Relaxed structures from a DFT study of CCC(C)CCHCO adsorbed on Ru(10-11)

They can include metastable forms and reference structures, such as a clean host or a free molecule. Learned potentials proposed many of the starting structures, and made any amorphous part.

A slab (C7HORu56), relaxed in rev-vdW-DF2 with the first 28 atoms held:
65
Lattice="9.7555 0 0 -4.8777 9.4871 0 0 0 22.5" pbc="T T F"
Ru 3.493 0 6
Ru 8.371 1.355 6
Ru 3.493 2.711 6
Ru -1.385 4.066 6
Ru 3.493 5.421 6
Ru -1.385 6.777 6
Ru 3.493 8.132 6
Ru 0.866 0 6.343
Ru 5.743 1.355 6.343
Ru 0.866 2.711 6.343
Ru 5.744 4.066 6.343
Ru 0.866 5.421 6.343
Ru 5.744 6.777 6.343
Ru 0.866 8.132 6.343
Ru 7.241 0 8.058
Ru 2.363 1.355 8.058
Ru 7.241 2.711 8.058
Ru 2.363 4.066 8.058
Ru -2.515 5.421 8.058
Ru 2.363 6.777 8.058
Ru -2.515 8.132 8.058
Ru 4.614 0 8.401
Ru -0.264 1.355 8.401
Ru 4.614 2.711 8.401
Ru -0.264 4.066 8.401
Ru 4.614 5.421 8.401
Ru -0.264 6.777 8.401
Ru 4.614 8.132 8.401
Ru 1.22 2.705 10.131
Ru 6.062 4.072 10.147
Ru 1.233 5.402 10.125
Ru 6.087 6.788 10.134
Ru 1.24 8.151 10.12
Ru 1.208 0.005 10.15
Ru 6.11 1.365 10.154
Ru -1.429 5.407 10.434
Ru -1.406 8.164 10.449
Ru 8.348 0.011 10.48
Ru 3.467 1.353 10.491
Ru -1.39 2.724 10.506
Ru 3.461 4.065 10.499
Ru 3.482 6.78 10.475
Ru 4.983 5.434 12.146
Ru 0.103 6.742 12.064
Ru 5.065 0.026 12.245
Ru 0.14 1.345 12.207
Ru 5.027 2.734 12.155
Ru 0.116 4.05 12.189
Ru 5.005 8.143 12.176
Ru 2.34 2.7 12.418
Ru 2.401 8.052 12.444
Ru 2.422 0.044 12.491
Ru 7.255 1.47 12.492
Ru 7.242 4.098 12.529
Ru 2.336 5.399 12.469
Ru -2.518 6.764 12.491
C -1.06 5.409 13.404
C -1.266 8.129 13.355
C 8.032 0.082 13.769
O 9.378 0.05 13.88
C 0.984 8.591 13.973
C -0.028 6.113 14.064
C -0.101 7.599 14.067
C 2.263 8.749 14.564
H 2.614 8.165 15.424

A slab (C7HORu56), relaxed in rev-vdW-DF2 with the first 28 atoms held:
65
Lattice="9.7555 0 0 -4.8777 9.4871 0 0 0 22.5" pbc="T T F"
Ru 3.493 0 6
Ru 8.371 1.355 6
Ru 3.493 2.711 6
Ru -1.385 4.066 6
Ru 3.493 5.421 6
Ru -1.385 6.777 6
Ru 3.493 8.132 6
Ru 0.866 0 6.343
Ru 5.743 1.355 6.343
Ru 0.866 2.711 6.343
Ru 5.744 4.066 6.343
Ru 0.866 5.421 6.343
Ru 5.744 6.777 6.343
Ru 0.866 8.132 6.343
Ru 7.241 0 8.058
Ru 2.363 1.355 8.058
Ru 7.241 2.711 8.058
Ru 2.363 4.066 8.058
Ru -2.515 5.421 8.058
Ru 2.363 6.777 8.058
Ru -2.515 8.132 8.058
Ru 4.614 0 8.401
Ru -0.264 1.355 8.401
Ru 4.614 2.711 8.401
Ru -0.264 4.066 8.401
Ru 4.614 5.421 8.401
Ru -0.264 6.777 8.401
Ru 4.614 8.132 8.401
Ru 6.102 1.354 10.14
Ru 1.222 2.729 10.132
Ru 6.13 4.044 10.094
Ru 1.212 5.438 10.145
Ru 1.192 8.125 10.091
Ru 1.234 0.009 10.152
Ru 6.106 6.764 10.163
Ru 3.481 1.357 10.47
Ru 8.358 2.701 10.495
Ru 3.471 4.079 10.464
Ru -1.399 5.426 10.485
Ru 3.441 6.793 10.486
Ru -1.426 8.126 10.476
Ru 3.463 9.486 10.469
Ru 5.009 2.69 12.116
Ru 0.146 4.096 12.143
Ru 5.052 0.01 12.152
Ru 0.139 1.4 12.218
Ru 4.991 5.331 12.162
Ru 0.169 6.784 12.188
Ru 5.045 8.16 12.256
Ru 2.339 2.732 12.421
Ru 7.207 4.051 12.412
Ru 2.432 0.126 12.481
Ru 7.255 1.44 12.489
Ru 2.344 8.146 12.491
Ru 2.398 5.408 12.563
Ru -2.492 6.699 12.556
C 8.655 0.306 13.461
C 3.936 6.181 13.565
C -1.584 8.264 13.737
O -0.254 8.218 13.877
C -3.784 7.531 14.041
C 3.685 8.521 13.986
C 4.539 7.351 14.184
C -2.544 7.725 14.662
H -2.296 7.358 15.666

A slab (C7HORu56), relaxed in rev-vdW-DF2 with the first 28 atoms held:
65
Lattice="9.7555 0 0 -4.8777 9.4871 0 0 0 22.5" pbc="T T F"
Ru 3.493 0 6
Ru 8.371 1.355 6
Ru 3.493 2.711 6
Ru -1.385 4.066 6
Ru 3.493 5.421 6
Ru -1.385 6.777 6
Ru 3.493 8.132 6
Ru 0.866 0 6.343
Ru 5.743 1.355 6.343
Ru 0.866 2.711 6.343
Ru 5.744 4.066 6.343
Ru 0.866 5.421 6.343
Ru 5.744 6.777 6.343
Ru 0.866 8.132 6.343
Ru 7.241 0 8.058
Ru 2.363 1.355 8.058
Ru 7.241 2.711 8.058
Ru 2.363 4.066 8.058
Ru -2.515 5.421 8.058
Ru 2.363 6.777 8.058
Ru -2.515 8.132 8.058
Ru 4.614 0 8.401
Ru -0.264 1.355 8.401
Ru 4.614 2.711 8.401
Ru -0.264 4.066 8.401
Ru 4.614 5.421 8.401
Ru -0.264 6.777 8.401
Ru 4.614 8.132 8.401
Ru 6.068 1.368 10.088
Ru 1.259 2.705 10.138
Ru 6.098 4.073 10.139
Ru 6.087 6.772 10.145
Ru 1.233 8.138 10.118
Ru 1.199 0.008 10.155
Ru 1.266 5.462 10.168
Ru 3.474 1.323 10.427
Ru 8.329 0.011 10.479
Ru 8.357 2.708 10.469
Ru 3.479 4.064 10.472
Ru -1.404 5.433 10.482
Ru 3.488 6.831 10.466
Ru -1.419 8.107 10.488
Ru 4.992 0.005 12.116
Ru 5.023 2.716 12.13
Ru 0.135 4.061 12.089
Ru 5.014 5.399 12.138
Ru 0.122 1.363 12.19
Ru 4.953 8.169 12.203
Ru 0.172 6.778 12.293
Ru 2.374 0.004 12.418
Ru 7.134 1.317 12.45
Ru 2.438 2.674 12.512
Ru 2.455 5.384 12.533
Ru -2.577 6.899 12.478
Ru 2.314 8.086 12.526
Ru 7.322 3.941 12.648
C -1.673 5.578 13.541
C 8.56 0.643 13.703
C 1.597 3.995 13.722
C -0.313 5.497 13.846
C -0.767 3.073 13.908
O 3.787 8.804 13.949
C 0.226 4.172 14.168
C -0.476 1.713 14.332
H 0.236 1.534 15.149

A slab (C7HORu56), relaxed in rev-vdW-DF2 with the first 28 atoms held:
65
Lattice="9.7555 0 0 -4.8777 9.4871 0 0 0 22.5" pbc="T T F"
Ru 3.493 0 6
Ru 8.371 1.355 6
Ru 3.493 2.711 6
Ru -1.385 4.066 6
Ru 3.493 5.421 6
Ru -1.385 6.777 6
Ru 3.493 8.132 6
Ru 0.866 0 6.343
Ru 5.743 1.355 6.343
Ru 0.866 2.711 6.343
Ru 5.744 4.066 6.343
Ru 0.866 5.421 6.343
Ru 5.744 6.777 6.343
Ru 0.866 8.132 6.343
Ru 7.241 0 8.058
Ru 2.363 1.355 8.058
Ru 7.241 2.711 8.058
Ru 2.363 4.066 8.058
Ru -2.515 5.421 8.058
Ru 2.363 6.777 8.058
Ru -2.515 8.132 8.058
Ru 4.614 0 8.401
Ru -0.264 1.355 8.401
Ru 4.614 2.711 8.401
Ru -0.264 4.066 8.401
Ru 4.614 5.421 8.401
Ru -0.264 6.777 8.401
Ru 4.614 8.132 8.401
Ru 1.257 2.686 10.131
Ru 6.08 4.06 10.093
Ru -3.627 9.475 10.109
Ru 6.119 1.376 10.159
Ru 1.247 5.46 10.174
Ru 6.074 6.775 10.152
Ru 1.244 8.144 10.152
Ru 3.506 1.326 10.434
Ru 8.355 2.709 10.44
Ru 8.351 0.021 10.501
Ru 3.456 4.075 10.485
Ru -1.433 5.435 10.452
Ru 3.454 6.803 10.504
Ru -1.401 8.114 10.493
Ru 5.016 0.031 12.134
Ru 0.148 1.345 12.148
Ru 5.023 2.716 12.147
Ru 0.097 4.061 12.068
Ru 5.027 8.137 12.137
Ru 4.996 5.429 12.152
Ru 0.112 6.81 12.221
Ru 2.369 0.017 12.406
Ru 2.424 2.68 12.489
Ru 7.142 4.093 12.516
Ru -2.521 6.861 12.488
Ru 2.384 8.082 12.53
Ru 7.253 1.401 12.598
Ru 2.339 5.362 12.576
C -1.105 5.681 13.391
C 1.346 3.802 13.715
C -0.494 1.977 13.938
C -1.091 4.384 13.882
C -0.03 3.403 14.099
C 7.624 0.148 14.155
O 2.264 8.583 14.643
C 8.284 1.314 14.704
H 7.916 1.708 15.662

A slab (C7HORu56), relaxed in rev-vdW-DF2 with the first 28 atoms held:
65
Lattice="9.7555 0 0 -4.8777 9.4871 0 0 0 22.5" pbc="T T F"
Ru 3.493 0 6
Ru 8.371 1.355 6
Ru 3.493 2.711 6
Ru -1.385 4.066 6
Ru 3.493 5.421 6
Ru -1.385 6.777 6
Ru 3.493 8.132 6
Ru 0.866 0 6.343
Ru 5.743 1.355 6.343
Ru 0.866 2.711 6.343
Ru 5.744 4.066 6.343
Ru 0.866 5.421 6.343
Ru 5.744 6.777 6.343
Ru 0.866 8.132 6.343
Ru 7.241 0 8.058
Ru 2.363 1.355 8.058
Ru 7.241 2.711 8.058
Ru 2.363 4.066 8.058
Ru -2.515 5.421 8.058
Ru 2.363 6.777 8.058
Ru -2.515 8.132 8.058
Ru 4.614 0 8.401
Ru -0.264 1.355 8.401
Ru 4.614 2.711 8.401
Ru -0.264 4.066 8.401
Ru 4.614 5.421 8.401
Ru -0.264 6.777 8.401
Ru 4.614 8.132 8.401
Ru 1.25 2.687 10.139
Ru 6.079 4.058 10.11
Ru 6.074 6.773 10.148
Ru 1.239 8.145 10.093
Ru -3.643 9.483 10.122
Ru 6.114 1.369 10.155
Ru 1.252 5.462 10.166
Ru 3.49 1.331 10.43
Ru 8.347 0.018 10.487
Ru 8.348 2.684 10.503
Ru 3.457 4.07 10.483
Ru -1.433 5.423 10.451
Ru 3.48 6.805 10.468
Ru -1.416 8.118 10.471
Ru 5.041 0.02 12.122
Ru 5.027 2.705 12.15
Ru 0.104 4.072 12.081
Ru 5.018 5.412 12.139
Ru 0.118 6.823 12.185
Ru 5.012 8.122 12.176
Ru 0.165 1.328 12.295
Ru 2.397 0.02 12.408
Ru 2.424 2.711 12.506
Ru 7.179 4.08 12.538
Ru -2.512 6.88 12.485
Ru 2.284 8.052 12.494
Ru 7.271 1.368 12.567
Ru 2.363 5.402 12.555
C -1.131 5.766 13.401
C 8.581 0.238 13.698
C 1.441 3.985 13.712
C -1.053 4.49 13.916
O 3.771 8.417 13.953
C -0.28 2.207 14.055
C 0.088 3.615 14.168
C 8.579 1.333 14.657
H 8.101 1.37 15.643
